Relaxed structures from a DFT study of interstitial H near the interface of SiO2 on Si0.75Ge0.25(001) strained to Si

They can include metastable forms and reference structures, such as a clean host or a free molecule. Learned potentials proposed many of the starting structures, and made any amorphous part.

A periodic cell (Ge20H7O69Si113, charge -1), relaxed in r2SCAN:
209
Lattice="10.8886 0 0 0 10.8886 0 0.5327 0.1803 30.2467" pbc="T T T"
O 2.925 8.215 0.199
O 8.347 2.681 0.261
Si 1.791 7.072 0.561
Si 1.308 1.273 0.709
Si 4.432 4.137 0.662
Si 7.5 7.358 0.746
Si 9.182 9.074 0.726
Si 4.013 9.35 0.661
Si 7.259 1.556 0.751
Si 9.495 3.754 0.769
Si 2.881 5.434 1.901
Si 8.386 5.504 1.916
Si 0.152 8.157 1.891
Si 5.647 8.206 1.95
Si 2.855 0.041 1.979
Si 5.718 2.772 2.056
Si 8.325 10.834 2.066
Si 0.086 2.62 2.164
Si 4.244 1.41 3.325
Si 1.541 4.072 3.321
Si 4.269 6.79 3.284
Si 9.745 6.799 3.332
Si 1.494 9.52 3.31
Si 7.057 4.158 3.376
Si 6.906 9.55 3.41
Si 9.646 1.276 3.489
Si 2.91 2.76 4.714
Ge 0.169 5.413 4.745
Ge 5.593 5.442 4.743
Si 2.906 8.174 4.651
Si 8.351 8.176 4.694
Si 8.35 2.752 4.763
Ge 0.155 10.806 4.808
Ge 5.545 10.909 4.778
Ge 1.546 1.382 6.133
Ge 1.567 6.832 6.12
Ge 6.994 6.839 6.141
Si 4.187 9.503 6.134
Ge 6.965 1.411 6.163
Si 4.231 4.082 6.15
Si 9.696 4.057 6.167
Si 9.649 9.473 6.178
Si 0.158 2.718 7.544
Si 5.581 2.754 7.543
Si 2.901 5.445 7.532
Si 8.341 5.425 7.518
Si 0.149 8.15 7.525
Si 5.578 8.19 7.516
Si 2.874 10.872 7.525
Si 8.324 10.882 7.532
Si 4.213 1.38 8.865
Si 9.666 1.366 8.907
Si 1.544 4.064 8.883
Si 6.98 4.081 8.895
Si 4.234 6.83 8.901
Si 9.684 6.789 8.878
Si 1.508 9.511 8.883
Si 6.946 9.533 8.886
Si 8.321 8.158 10.214
Si 2.908 2.736 10.266
Si 8.326 2.741 10.287
Ge 5.598 5.435 10.284
Ge 11.032 5.397 10.266
Si 2.877 8.196 10.271
Ge 5.55 10.905 10.263
Ge 11.02 10.855 10.289
Si 9.618 9.47 11.642
Ge 1.555 1.369 11.675
Ge 6.914 1.412 11.699
Si 4.242 4.067 11.69
Si 9.679 4.06 11.701
Ge 1.536 6.789 11.671
Ge 6.998 6.829 11.693
Si 4.188 9.565 11.68
Si 11.058 2.713 13.047
Si 10.953 8.098 13.007
Si 5.574 8.231 12.996
Si 8.245 10.819 12.986
Si 2.931 5.427 13.067
Si 8.354 5.427 13.095
Si 2.877 10.901 13.131
Si 5.557 2.78 13.158
Si 9.625 1.286 14.253
Si 1.432 9.43 14.313
Si 1.57 4.054 14.408
Si 4.282 6.883 14.373
Si 6.897 9.523 14.427
Si 6.994 4.133 14.505
Si 9.66 6.796 14.503
Si 4.2 1.419 14.556
Si 10.908 10.745 15.592
Si 8.39 2.647 15.705
Si 2.813 8.154 15.699
Ge 11.103 5.404 15.821
Ge 5.781 5.737 15.845
Si 8.276 8.21 15.811
Si 3.037 2.969 15.945
Ge 5.595 10.917 15.898
O 1.08 0.875 16.32
Si 10.092 3.609 16.99
Si 4.217 4.599 17.083
Si 1.821 6.573 17.128
Si 3.964 9.618 17.08
Si 9.425 9.748 17.097
Si 7.31 1.159 17.153
O 2.333 2.618 17.447
Si 0.826 1.998 17.462
Ge 6.934 7.181 17.512
O 3.037 5.604 17.651
O 8.38 10.902 17.653
H 3.035 10.546 17.781
H 9.658 3.984 18.348
O 5.023 3.975 18.352
O 1.107 7.21 18.446
O 10.003 8.964 18.419
O 6.808 2.007 18.454
Si 5.324 8.571 18.609
O 0.345 1.213 18.792
Si 6.324 3.405 19.115
O 7.553 4.473 19.143
O 9.588 6.417 19.19
Si 10.634 7.67 19.179
Si 8.007 6.027 19.388
O 5.921 9.861 19.453
O 4.702 7.553 19.744
Si 10.93 1.234 20.379
O 5.852 3.117 20.614
O 9.332 1.178 20.708
O 11.031 8.135 20.673
O 0.678 2.597 20.934
O 4.638 0.807 21.013
O 7.737 6.325 20.971
Si 5.623 10.419 20.954
O 0.694 10.767 20.997
O 3.262 2.993 21.241
Si 4.524 7.679 21.358
Si 4.716 2.36 21.477
Si 10.911 9.432 21.637
O 7.027 10.904 21.56
O 1.579 4.966 21.665
O 3.006 7.274 21.73
Si 8.582 0.265 21.837
Si 1.791 3.35 21.829
O 4.907 9.207 21.767
O 9.328 9.717 21.857
O 5.49 6.669 22.149
Si 6.987 6.134 22.408
Si 2.319 6.078 22.585
O 6.961 4.584 22.893
O 5.213 2.539 23.005
O 0.735 9.148 23.044
O 8.727 0.995 23.257
O 1.56 2.808 23.325
O 3.469 5.266 23.375
O 7.65 7.041 23.569
O 1.323 6.694 23.684
Si 6.188 3.521 23.861
H 1.95 3.236 24.098
Si 0.618 8.043 24.222
O 9.977 7.691 24.5
Si 8.086 1.219 24.722
O 7.209 2.581 24.682
O 5.302 4.354 24.924
Si 3.882 5.125 24.931
Si 8.513 7.22 24.936
O 7.163 10.812 25.096
O 1.305 8.612 25.545
O 2.695 4.24 25.578
O 4.036 6.592 25.578
O 9.321 1.406 25.739
O 8.544 5.785 25.687
O 7.932 8.399 25.897
O 5.416 8.85 25.935
H 2.771 10.614 26.023
Si 6.853 9.59 26.13
O 0.704 2.741 26.4
Si 4.522 7.692 26.666
Si 2.113 9.466 26.657
Si 10.114 2.26 26.87
Si 1.915 3.706 26.92
O 9.22 3.582 27.158
Si 8.908 5.184 27.166
O 3.239 8.461 27.282
O 6.882 10.268 27.607
O 3.011 2.739 27.652
O 5.216 4.214 27.675
O 10.14 6.029 27.729
O 1.446 4.926 27.791
O 5.387 6.889 27.784
O 1.086 10.012 27.78
O 5.277 1.502 27.982
O 10.309 1.215 28.108
O 7.562 5.369 28.054
Si 4.484 2.889 28.278
Si 5.992 5.486 28.343
Si 6.121 0.307 28.698
Si 11.004 10.809 28.8
Si 11.307 5.747 28.921
O 1.789 6.611 29.432
O 9.911 9.767 29.404
H 7.706 7.331 29.565
O 5.133 10.241 29.553
O 7.207 1.008 29.66
O 10.935 4.335 29.744
O 4.417 3.156 29.879
H 10.465 6.636 29.903
H 2.387 2.386 29.977
O 5.762 5.406 29.956
O 0.942 0.37 30.113

A periodic cell (Ge20H7O69Si113, net moment 1 μB), relaxed in r2SCAN:
209
Lattice="10.8886 0 0 0 10.8886 0 0.5327 0.1803 30.2467" pbc="T T T"
O 2.762 8.356 0.023
O 8.394 2.762 0.208
Si 1.482 7.385 0.326
Si 4.493 4.044 0.648
Si 3.933 9.394 0.589
Si 1.292 1.319 0.698
Si 7.322 1.606 0.72
Si 7.449 7.399 0.745
Si 9.12 9.142 0.732
Si 9.466 3.867 0.82
H 2.111 6.093 0.915
Si 5.558 8.22 1.901
Si 0.064 8.284 1.948
Si 2.844 0.09 1.96
Si 8.317 5.557 1.978
Si 0.048 2.643 2.149
Si 5.775 2.753 2.057
Si 3.068 5.131 2.127
Si 8.296 10.872 2.071
Si 4.25 1.429 3.319
Si 4.249 6.8 3.29
Si 1.491 9.586 3.322
Si 1.494 4.003 3.401
Si 7.02 4.178 3.414
Si 9.728 6.823 3.353
Si 6.85 9.561 3.377
Si 9.62 1.304 3.496
Si 2.874 8.189 4.643
Si 8.318 8.206 4.681
Si 2.903 2.735 4.751
Si 8.329 2.773 4.781
Ge 0.144 5.423 4.761
Ge 5.566 5.471 4.772
Ge 0.14 10.847 4.822
Ge 5.519 10.911 4.779
Ge 1.55 6.843 6.124
Si 4.171 9.499 6.137
Ge 1.548 1.372 6.18
Ge 6.944 1.415 6.166
Si 4.209 4.093 6.162
Si 9.683 4.062 6.188
Ge 6.994 6.855 6.156
Si 9.625 9.493 6.168
Si 5.564 2.762 7.546
Si 8.332 5.431 7.533
Si 2.882 5.455 7.542
Si 5.566 8.198 7.522
Si 11.014 8.163 7.518
Si 8.308 10.893 7.536
Si 0.149 2.725 7.56
Si 2.865 10.849 7.551
Si 4.2 1.383 8.869
Si 9.653 1.373 8.912
Si 1.529 4.075 8.895
Si 6.965 4.086 8.899
Si 4.222 6.837 8.906
Si 9.674 6.798 8.883
Si 1.49 9.502 8.895
Si 6.932 9.543 8.889
Si 8.307 8.167 10.215
Si 2.897 2.741 10.269
Si 8.314 2.747 10.291
Ge 5.585 5.44 10.288
Ge 11.021 5.409 10.275
Si 2.863 8.194 10.282
Ge 5.541 10.915 10.27
Ge 11.007 10.86 10.293
Si 9.607 9.473 11.645
Ge 1.544 1.374 11.677
Ge 6.906 1.419 11.705
Si 4.232 4.069 11.694
Si 9.668 4.067 11.703
Ge 1.53 6.789 11.684
Ge 6.989 6.834 11.694
Si 4.177 9.57 11.68
Si 11.049 2.719 13.047
Si 10.945 8.103 13.008
Si 5.566 8.237 12.995
Si 8.236 10.824 12.987
Si 2.923 5.427 13.074
Si 8.345 5.433 13.095
Si 2.868 10.906 13.132
Si 5.549 2.785 13.161
Si 9.617 1.29 14.252
Si 1.426 9.434 14.312
Si 1.563 4.055 14.412
Si 4.277 6.887 14.371
Si 6.889 9.528 14.426
Si 6.987 4.137 14.504
Si 9.654 6.8 14.501
Si 4.194 1.423 14.556
Si 10.904 10.752 15.588
Si 8.385 2.652 15.703
Si 2.81 8.16 15.696
Ge 11.097 5.409 15.821
Ge 5.775 5.74 15.842
Si 8.276 8.219 15.806
Si 3.033 2.972 15.946
Ge 5.589 10.921 15.897
O 1.081 0.886 16.303
Si 10.087 3.613 16.989
Si 4.212 4.604 17.082
Si 1.82 6.578 17.122
Si 3.959 9.624 17.079
Si 9.423 9.756 17.097
Si 7.306 1.163 17.15
O 2.33 2.62 17.449
Si 0.823 2.001 17.451
Ge 6.934 7.185 17.498
O 3.033 5.608 17.649
O 8.375 10.906 17.652
H 3.031 10.549 17.787
H 9.654 3.981 18.349
O 5.018 3.981 18.353
O 1.11 7.219 18.441
O 9.999 8.971 18.421
O 6.804 2.011 18.452
Si 5.329 8.574 18.599
O 0.338 1.203 18.774
Si 6.321 3.409 19.109
O 7.548 4.478 19.147
O 9.592 6.418 19.179
Si 10.634 7.673 19.168
Si 8.009 6.033 19.368
O 5.928 9.859 19.454
O 4.711 7.551 19.735
Si 10.923 1.229 20.358
O 5.848 3.115 20.611
O 9.327 1.17 20.696
O 11.033 8.13 20.668
O 0.665 2.597 20.913
O 4.64 0.798 21.02
O 7.742 6.346 20.953
Si 5.628 10.413 20.952
O 0.695 10.77 20.988
O 3.257 2.982 21.24
Si 4.532 7.675 21.344
Si 4.714 2.354 21.468
O 1.58 4.966 21.641
Si 10.917 9.431 21.621
O 7.027 10.899 21.573
O 3.011 7.276 21.719
Si 8.586 0.257 21.825
Si 1.78 3.347 21.8
O 4.918 9.197 21.77
O 9.335 9.711 21.86
O 5.487 6.654 22.142
Si 6.991 6.129 22.378
Si 2.321 6.075 22.556
O 6.988 4.575 22.857
O 5.211 2.544 23
O 0.749 9.149 23.031
O 8.743 0.99 23.25
O 1.534 2.823 23.307
O 3.473 5.258 23.349
O 7.638 7.023 23.565
O 1.337 6.684 23.676
Si 6.21 3.523 23.826
H 1.987 3.24 24.047
Si 0.623 8.035 24.191
O 9.982 7.675 24.466
Si 8.098 1.226 24.703
O 7.222 2.587 24.668
O 5.347 4.382 24.895
Si 3.927 5.142 24.886
Si 8.519 7.219 24.906
O 7.189 10.82 25.113
O 1.28 8.588 25.543
O 2.756 4.238 25.562
O 4.058 6.604 25.551
O 9.334 1.437 25.726
O 8.58 5.791 25.689
O 7.947 8.386 25.886
O 5.435 8.868 25.953
H 2.758 10.598 25.985
Si 6.886 9.589 26.133
O 0.724 2.771 26.393
Si 4.531 7.703 26.645
Si 2.101 9.456 26.63
Si 10.131 2.265 26.854
Si 2.009 3.632 26.86
O 9.276 3.609 27.185
Si 8.874 5.182 27.16
O 3.229 8.449 27.256
O 3.062 2.666 27.615
O 6.946 10.242 27.623
O 5.206 4.212 27.652
O 1.601 4.873 27.808
O 10.101 6.048 27.792
O 5.362 6.886 27.785
O 1.089 10.014 27.766
O 5.362 1.496 27.91
O 7.542 5.368 28.047
O 10.342 1.238 28.096
Si 4.54 2.848 28.244
Si 5.965 5.484 28.337
Si 6.183 0.315 28.68
Si 0.506 5.673 28.687
Si 11.019 10.818 28.79
O 1.216 7.024 29.245
O 9.913 9.796 29.402
O 5.151 10.288 29.53
O 7.255 1.051 29.633
H 7.723 7.31 29.557
O 4.459 3.085 29.846
O 10.911 4.689 29.869
O 5.727 5.383 29.945
H 2.341 2.46 29.967
O 0.973 0.386 30.088

A periodic cell (Ge20H7O69Si113, net moment 1 μB), relaxed in r2SCAN:
209
Lattice="10.8886 0 0 0 10.8886 0 0.5327 0.1803 30.2467" pbc="T T T"
O 8.333 2.578 0.166
O 2.788 8.172 0.167
Si 4.422 4.12 0.636
Si 1.64 7.068 0.623
Si 3.919 9.294 0.615
Si 1.307 1.286 0.714
Si 9.438 3.649 0.742
Si 7.477 7.402 0.734
Si 7.23 1.5 0.763
Si 9.162 9.114 0.753
H 9.906 5.905 1.2
Si 8.493 5.587 1.846
Si 2.825 5.406 1.857
Si 5.59 8.194 1.926
Si 2.852 0.044 1.968
Si 5.722 2.788 2.046
Si 0.101 8.213 1.99
Si 8.295 10.833 2.12
Si 0.047 2.592 2.178
Si 4.229 1.432 3.318
Si 1.483 4.086 3.311
Si 4.219 6.776 3.257
Si 1.49 9.568 3.343
Si 7.076 4.163 3.368
Si 9.672 6.894 3.447
Si 6.836 9.549 3.418
Si 9.615 1.274 3.529
Si 2.872 2.779 4.702
Ge 5.579 5.455 4.718
Si 2.885 8.178 4.652
Ge 5.504 0.043 4.787
Si 8.327 2.762 4.786
Ge 0.126 5.436 4.755
Si 8.268 8.23 4.775
Ge 0.141 10.828 4.845
Si 4.209 4.095 6.137
Ge 1.539 6.847 6.125
Si 4.157 9.514 6.141
Ge 1.527 1.412 6.154
Ge 6.934 1.421 6.177
Si 9.669 4.075 6.184
Ge 6.935 6.846 6.173
Si 9.619 9.511 6.215
Si 5.551 2.771 7.545
Si 8.308 5.439 7.531
Si 2.883 5.461 7.53
Si 5.538 8.209 7.539
Si 11.01 8.165 7.535
Si 2.848 10.885 7.534
Si 0.135 2.743 7.561
Si 8.3 10.915 7.562
Si 4.191 1.393 8.871
Si 9.645 1.395 8.928
Si 1.528 4.084 8.891
Si 6.95 4.094 8.904
Si 4.201 6.845 8.917
Si 9.658 6.802 8.886
Si 1.481 9.527 8.892
Si 6.923 9.548 8.898
Si 8.301 8.174 10.223
Si 2.889 2.751 10.271
Si 8.302 2.764 10.302
Ge 11.013 5.414 10.272
Ge 5.574 5.452 10.293
Si 2.849 8.213 10.283
Ge 5.53 10.923 10.272
Ge 10.998 10.874 10.3
Si 9.599 9.485 11.649
Ge 1.539 1.384 11.682
Ge 6.894 1.427 11.708
Si 4.223 4.079 11.697
Si 9.663 4.079 11.709
Ge 1.515 6.803 11.68
Ge 6.981 6.843 11.699
Si 4.17 9.579 11.686
Si 10.938 8.114 13.012
Si 5.56 8.247 13
Si 8.226 10.834 12.991
Si 11.043 2.729 13.052
Si 2.914 5.442 13.072
Si 8.34 5.444 13.101
Si 2.862 10.916 13.138
Si 5.54 2.793 13.167
Si 9.61 1.298 14.253
Si 1.423 9.441 14.317
Si 1.559 4.066 14.413
Si 4.272 6.896 14.374
Si 6.882 9.537 14.433
Si 6.981 4.145 14.506
Si 9.65 6.811 14.505
Si 4.187 1.429 14.566
Si 10.9 10.761 15.589
Si 8.378 2.66 15.705
Si 2.809 8.169 15.701
Ge 11.093 5.42 15.821
Ge 5.773 5.749 15.845
Si 8.274 8.23 15.809
Ge 5.581 10.925 15.91
Si 3.028 2.982 15.951
O 1.077 0.902 16.295
Si 10.08 3.625 16.987
Si 4.212 4.612 17.086
Si 1.819 6.585 17.122
Si 3.957 9.62 17.099
Si 9.422 9.767 17.101
Si 7.302 1.171 17.155
Si 0.813 2.013 17.446
O 2.32 2.632 17.452
Ge 6.941 7.189 17.502
O 3.032 5.617 17.652
O 8.373 10.916 17.656
H 3.026 10.545 17.805
H 9.651 3.991 18.348
O 5.02 3.991 18.356
O 1.111 7.23 18.438
O 9.997 8.979 18.423
O 6.804 2.021 18.456
Si 5.342 8.572 18.614
O 11.203 1.207 18.759
Si 6.323 3.419 19.113
O 7.551 4.486 19.151
O 9.597 6.427 19.186
Si 10.637 7.684 19.17
Si 8.015 6.039 19.378
O 5.937 9.867 19.457
O 4.764 7.54 19.763
Si 10.922 1.246 20.348
O 5.85 3.126 20.614
O 9.333 1.191 20.714
O 11.048 8.145 20.664
O 0.673 2.62 20.875
O 4.648 0.805 21.017
O 7.753 6.346 20.966
Si 5.64 10.423 20.956
O 0.704 10.79 20.972
O 3.26 2.988 21.234
Si 4.57 7.679 21.372
Si 4.716 2.36 21.467
O 1.59 4.983 21.618
Si 10.936 9.45 21.613
O 7.039 10.911 21.573
O 3.044 7.281 21.724
Si 8.597 0.265 21.836
Si 1.78 3.363 21.779
O 4.938 9.21 21.78
O 9.353 9.723 21.857
O 5.527 6.68 22.198
Si 7.026 6.121 22.403
Si 2.331 6.083 22.545
O 7.006 4.559 22.856
O 5.21 2.546 23.001
O 0.786 9.175 23.013
O 8.745 0.975 23.272
O 1.51 2.836 23.28
O 3.472 5.25 23.336
O 7.716 6.974 23.595
O 1.338 6.698 23.654
Si 6.218 3.515 23.826
H 1.978 3.23 24.024
Si 0.669 8.069 24.182
O 10.024 7.757 24.496
Si 8.092 1.21 24.723
O 7.214 2.571 24.676
O 5.362 4.393 24.885
Si 3.925 5.119 24.872
Si 8.585 7.227 24.936
O 7.18 10.806 25.133
O 2.774 4.172 25.524
O 1.376 8.619 25.507
O 4.019 6.571 25.558
O 9.322 1.427 25.749
O 8.725 5.824 25.749
O 7.95 8.373 25.898
O 5.428 8.823 25.916
Si 6.868 9.557 26.131
H 2.833 10.607 26.085
O 0.76 2.692 26.373
Si 4.536 7.664 26.638
Si 2.15 9.444 26.66
Si 2.039 3.567 26.829
Si 10.158 2.239 26.86
O 9.351 3.611 27.191
Si 8.964 5.189 27.22
O 3.253 8.41 27.289
O 3.104 2.625 27.595
O 5.275 4.159 27.649
O 6.894 10.177 27.634
O 5.407 6.842 27.741
O 1.632 4.812 27.765
O 1.089 9.961 27.77
O 10.17 6.024 27.943
O 5.365 1.452 27.976
O 10.359 1.203 28.096
O 7.596 5.353 28.058
Si 4.563 2.826 28.257
Si 6.013 5.453 28.32
Si 6.11 0.205 28.711
Si 0.572 5.492 28.777
Si 11.039 10.788 28.794
O 9.931 9.783 29.427
O 1.369 6.667 29.548
H 7.713 7.377 29.542
O 5.034 10.162 29.489
O 7.162 0.847 29.745
O 10.906 4.315 29.74
O 4.437 3.122 29.847
O 5.754 5.388 29.927
H 2.36 2.452 30.012
O 1.006 0.366 30.078

A periodic cell (Ge20H7O69Si113, charge +1), relaxed in r2SCAN:
209
Lattice="10.8886 0 0 0 10.8886 0 0.5327 0.1803 30.2467" pbc="T T T"
O 2.818 8.228 0.144
O 8.338 2.726 0.238
Si 1.938 6.901 0.384
Si 4.476 4.042 0.601
Si 3.969 9.352 0.632
Si 1.277 1.289 0.685
Si 7.279 1.56 0.742
Si 7.428 7.365 0.734
Si 9.084 9.11 0.701
Si 9.444 3.797 0.839
H 0.801 7.291 1.447
Si 2.918 5.33 1.849
Si 2.83 0.066 1.95
Si 5.586 8.213 1.943
Si 8.304 5.535 1.969
Si 5.717 2.735 2.055
Si 8.293 10.85 2.097
Si 0.045 2.61 2.162
Si 10.788 8.371 2.17
Si 4.208 1.419 3.325
Si 1.475 4.085 3.305
Si 4.215 6.789 3.258
Si 6.992 4.155 3.4
Si 1.503 9.602 3.371
Si 6.835 9.572 3.415
Si 9.614 1.287 3.516
Si 9.605 6.811 3.458
Si 2.864 2.782 4.704
Si 2.865 8.166 4.662
Ge 5.49 0.04 4.796
Si 8.307 2.763 4.78
Ge 0.133 5.43 4.77
Ge 5.526 5.448 4.75
Si 8.234 8.218 4.767
Ge 0.111 10.843 4.861
Ge 1.527 6.845 6.145
Si 4.146 9.507 6.145
Ge 1.517 1.416 6.16
Ge 6.924 1.42 6.18
Si 4.178 4.087 6.162
Si 9.655 4.064 6.183
Ge 6.908 6.84 6.18
Si 9.6 9.49 6.21
Si 8.295 5.434 7.53
Si 10.994 8.163 7.545
Si 2.836 10.882 7.537
Si 11.006 2.736 7.568
Si 5.54 2.765 7.553
Si 2.861 5.453 7.551
Si 5.518 8.203 7.551
Si 8.282 10.9 7.56
Si 4.179 1.387 8.877
Si 9.629 1.381 8.929
Si 1.505 4.077 8.904
Si 6.939 4.09 8.908
Si 4.186 6.837 8.929
Si 9.643 6.796 8.89
Si 1.468 9.526 8.897
Si 6.905 9.544 8.904
Si 8.285 8.168 10.227
Si 2.874 2.744 10.277
Si 8.288 2.755 10.303
Ge 5.564 5.446 10.301
Ge 10.994 5.41 10.282
Si 2.834 8.209 10.288
Ge 5.515 10.918 10.28
Ge 10.985 10.869 10.306
Ge 1.526 1.378 11.689
Ge 6.882 1.422 11.712
Si 4.21 4.072 11.702
Si 9.647 4.069 11.715
Ge 1.502 6.798 11.685
Ge 6.969 6.837 11.706
Si 9.585 9.478 11.653
Si 4.156 9.573 11.692
Si 10.925 8.108 13.016
Si 5.548 8.242 13.005
Si 8.213 10.828 12.993
Si 11.03 2.723 13.058
Si 2.902 5.437 13.076
Si 8.326 5.437 13.106
Si 2.85 10.91 13.143
Si 5.528 2.787 13.171
Si 9.596 1.292 14.257
Si 1.411 9.434 14.32
Si 1.547 4.061 14.417
Si 4.262 6.889 14.378
Si 6.872 9.532 14.437
Si 6.969 4.138 14.512
Si 9.639 6.804 14.509
Si 4.177 1.423 14.569
Si 10.89 10.756 15.592
Si 8.367 2.655 15.709
Si 2.799 8.163 15.704
Ge 11.082 5.414 15.826
Ge 5.763 5.744 15.849
Si 8.268 8.226 15.81
Ge 5.57 10.92 15.913
Si 3.019 2.977 15.953
O 1.07 0.902 16.284
Si 10.071 3.619 16.99
Si 4.202 4.606 17.09
Si 1.809 6.58 17.126
Si 3.948 9.614 17.102
Si 9.415 9.763 17.107
Si 7.291 1.164 17.159
Si 0.805 2.006 17.444
O 2.312 2.626 17.451
Ge 6.936 7.184 17.501
O 3.022 5.611 17.653
O 8.362 10.909 17.656
H 3.015 10.54 17.804
O 5.011 3.984 18.356
H 9.643 3.985 18.351
O 1.104 7.228 18.439
O 9.989 8.975 18.428
O 6.793 2.013 18.459
Si 5.337 8.567 18.613
O 11.193 1.192 18.751
Si 6.315 3.414 19.114
O 7.545 4.48 19.143
O 9.592 6.422 19.185
Si 10.631 7.679 19.175
Si 8.011 6.031 19.374
O 5.935 9.861 19.453
O 4.762 7.532 19.76
Si 10.919 1.237 20.341
O 5.845 3.127 20.617
O 9.331 1.18 20.713
O 11.043 8.139 20.669
O 0.669 2.616 20.86
O 4.651 0.799 21.015
O 7.746 6.335 20.961
Si 5.64 10.416 20.954
O 0.706 10.785 20.969
O 3.256 2.98 21.237
Si 4.567 7.674 21.367
Si 4.713 2.354 21.465
O 1.585 4.979 21.612
Si 10.942 9.447 21.615
O 7.041 10.895 21.575
O 3.04 7.277 21.719
Si 8.597 0.257 21.837
Si 1.772 3.357 21.768
O 4.936 9.203 21.778
O 9.362 9.72 21.877
O 5.52 6.672 22.196
Si 7.019 6.112 22.396
Si 2.329 6.078 22.535
O 7.003 4.554 22.862
O 5.208 2.536 23.002
O 0.804 9.173 23.013
O 8.738 0.977 23.272
O 1.493 2.834 23.27
O 3.471 5.244 23.33
O 7.71 6.971 23.587
O 1.347 6.691 23.658
Si 6.213 3.506 23.824
H 1.968 3.229 24.007
Si 0.677 8.064 24.175
O 10.028 7.757 24.479
Si 8.086 1.206 24.72
O 7.205 2.564 24.687
O 5.354 4.38 24.887
Si 3.926 5.119 24.861
Si 8.594 7.218 24.913
O 7.188 10.794 25.144
O 2.765 4.193 25.53
O 1.369 8.603 25.519
O 4.036 6.57 25.555
O 8.746 5.805 25.717
O 9.312 1.422 25.757
O 7.963 8.348 25.9
O 5.446 8.821 25.952
Si 6.896 9.543 26.137
H 2.845 10.59 26.079
O 0.778 2.647 26.354
Si 4.547 7.653 26.641
Si 2.158 9.43 26.655
Si 10.171 2.224 26.849
Si 2.053 3.523 26.809
O 9.401 3.614 27.208
Si 8.989 5.186 27.187
O 3.26 8.396 27.297
O 3.14 2.584 27.547
O 5.308 4.136 27.631
O 6.955 10.157 27.649
O 1.63 4.717 27.81
O 5.394 6.819 27.762
O 1.115 9.958 27.786
O 5.41 1.433 27.93
O 10.203 6.036 27.896
O 7.624 5.36 28.033
O 10.368 1.198 28.102
Si 4.594 2.796 28.212
Si 6.04 5.431 28.299
Si 6.19 0.231 28.695
Si 0.592 5.512 28.738
Si 11.036 10.773 28.786
O 1.464 6.726 29.415
O 9.921 9.746 29.39
H 7.675 7.313 29.548
O 5.129 10.217 29.535
O 7.252 0.942 29.681
O 4.449 3.075 29.809
H 2.33 2.41 29.934
O 10.93 4.529 29.883
O 5.792 5.335 29.912
O 0.949 0.336 30.116
